Relaxed structures from a DFT study of HCl adsorbed on Si(100)-(2×1), with one H on each dimer atom

They can include metastable forms and reference structures, such as a clean host or a free molecule. Learned potentials proposed many of the starting structures, and made any amorphous part.

A slab (ClH25Si56), relaxed in r2SCAN+rVV10 with the first 32 atoms held:
82
Lattice="10.8715 0 0 0 10.8715 0 0 0 27" pbc="T T F"
H 0.806 0.806 5.006
H 6.239 0.804 5
H 1.912 1.912 5.006
H 7.35 1.914 5
H 3.524 3.524 5.006
H 8.957 3.522 5
H 4.63 4.63 5.006
H 10.068 4.632 5
H 0.804 6.239 5
H 6.242 6.242 5.006
H 7.348 7.348 5.006
H 1.914 7.35 5
H 3.522 8.957 5
H 8.959 8.959 5.006
H 4.632 10.068 5
H 10.066 10.066 5.006
Si 0 0 5.928
Si 5.436 0 5.928
Si 2.718 2.718 5.928
Si 8.154 2.718 5.928
Si 0 5.436 5.928
Si 5.436 5.436 5.928
Si 2.718 8.154 5.928
Si 8.154 8.154 5.928
Si 4.077 1.359 7.287
Si 9.513 1.359 7.287
Si 1.359 4.077 7.287
Si 6.795 4.077 7.287
Si 4.077 6.795 7.287
Si 9.513 6.795 7.287
Si 1.359 9.513 7.287
Si 6.795 9.513 7.287
Si 8.132 0.022 8.644
Si 5.458 2.695 8.643
Si 10.849 2.743 8.644
Si 8.179 5.413 8.644
Si 2.692 5.459 8.644
Si 0.023 8.13 8.644
Si 5.414 8.177 8.644
Si 2.741 10.849 8.644
Si 1.36 1.361 9.917
Si 4.074 4.077 9.916
Si 6.799 6.796 9.918
Si 9.511 9.509 9.919
Si 6.795 1.36 10.081
Si 9.517 4.081 10.086
Si 1.355 6.792 10.087
Si 4.076 9.511 10.083
Si 2.717 2.72 11.237
Si 5.435 5.437 11.226
Si 8.159 8.148 11.242
Si 0.001 10.87 11.228
Si 8.154 2.723 11.478
Si 10.87 5.439 11.499
Si 2.716 8.151 11.483
Si 5.438 10.869 11.479
Si 9.582 1.28 12.715
Si 4.006 1.434 12.719
Si 1.443 4.008 12.738
Si 6.719 4.157 12.716
Si 4.153 6.716 12.719
Si 6.87 9.436 12.722
Si 1.279 9.585 12.721
Si 9.435 6.87 12.751
Si 2.223 0.494 13.937
Si 0.518 2.19 13.918
Si 4.94 3.219 13.936
Si 3.245 4.925 13.95
Si 5.935 7.65 13.939
Si 8.656 10.369 13.941
Si 7.63 5.944 13.95
Si 10.361 8.672 13.953
H 2.587 0.128 15.337
H 0.134 2.525 15.332
H 5.323 2.84 15.329
H 2.899 5.299 15.349
H 7.965 5.556 15.349
H 5.551 8.029 15.331
H 8.279 10.758 15.333
H 10.744 8.336 15.354
H 0.079 4.219 15.939
Cl 0.009 5.456 16.297

A slab (ClH25Si56), relaxed in r2SCAN+rVV10 with the first 32 atoms held:
82
Lattice="10.8715 0 0 0 10.8715 0 0 0 27" pbc="T T F"
H 0.806 0.806 5.006
H 6.239 0.804 5
H 1.912 1.912 5.006
H 7.35 1.914 5
H 3.524 3.524 5.006
H 8.957 3.522 5
H 4.63 4.63 5.006
H 10.068 4.632 5
H 0.804 6.239 5
H 6.242 6.242 5.006
H 7.348 7.348 5.006
H 1.914 7.35 5
H 3.522 8.957 5
H 8.959 8.959 5.006
H 4.632 10.068 5
H 10.066 10.066 5.006
Si 0 0 5.928
Si 5.436 0 5.928
Si 2.718 2.718 5.928
Si 8.154 2.718 5.928
Si 0 5.436 5.928
Si 5.436 5.436 5.928
Si 2.718 8.154 5.928
Si 8.154 8.154 5.928
Si 4.077 1.359 7.287
Si 9.513 1.359 7.287
Si 1.359 4.077 7.287
Si 6.795 4.077 7.287
Si 4.077 6.795 7.287
Si 9.513 6.795 7.287
Si 1.359 9.513 7.287
Si 6.795 9.513 7.287
Si 8.131 0.022 8.644
Si 5.459 2.695 8.643
Si 10.848 2.744 8.644
Si 8.178 5.413 8.644
Si 2.693 5.459 8.644
Si 0.023 8.129 8.644
Si 5.414 8.176 8.643
Si 2.741 10.85 8.643
Si 1.359 1.362 9.916
Si 4.075 4.076 9.917
Si 6.799 6.797 9.918
Si 9.511 9.509 9.918
Si 6.797 1.36 10.082
Si 9.515 4.081 10.087
Si 1.355 6.79 10.086
Si 4.076 9.512 10.081
Si -0.001 0.001 11.226
Si 2.716 2.72 11.237
Si 5.437 5.435 11.227
Si 8.159 8.148 11.242
Si 8.157 2.721 11.482
Si 10.869 5.438 11.5
Si 2.713 8.153 11.478
Si 5.438 10.87 11.479
Si 9.591 1.283 12.718
Si 4.002 1.429 12.719
Si 1.428 3.993 12.739
Si 6.723 4.157 12.72
Si 4.156 6.725 12.714
Si 6.871 9.438 12.721
Si 1.278 9.588 12.716
Si 9.437 6.873 12.752
Si 2.217 0.495 13.936
Si 0.511 2.19 13.95
Si 4.943 3.212 13.936
Si 3.247 4.918 13.918
Si 5.937 7.653 13.94
Si 8.656 10.374 13.938
Si 7.634 5.947 13.953
Si 10.363 8.679 13.951
H 2.596 0.113 15.329
H 0.135 2.532 15.349
H 5.31 2.848 15.336
H 2.914 5.301 15.333
H 5.549 8.03 15.332
H 10.749 8.345 15.35
H 8.277 10.758 15.33
H 7.967 5.564 15.354
H 1.212 5.35 15.927
Cl 10.845 5.43 16.275
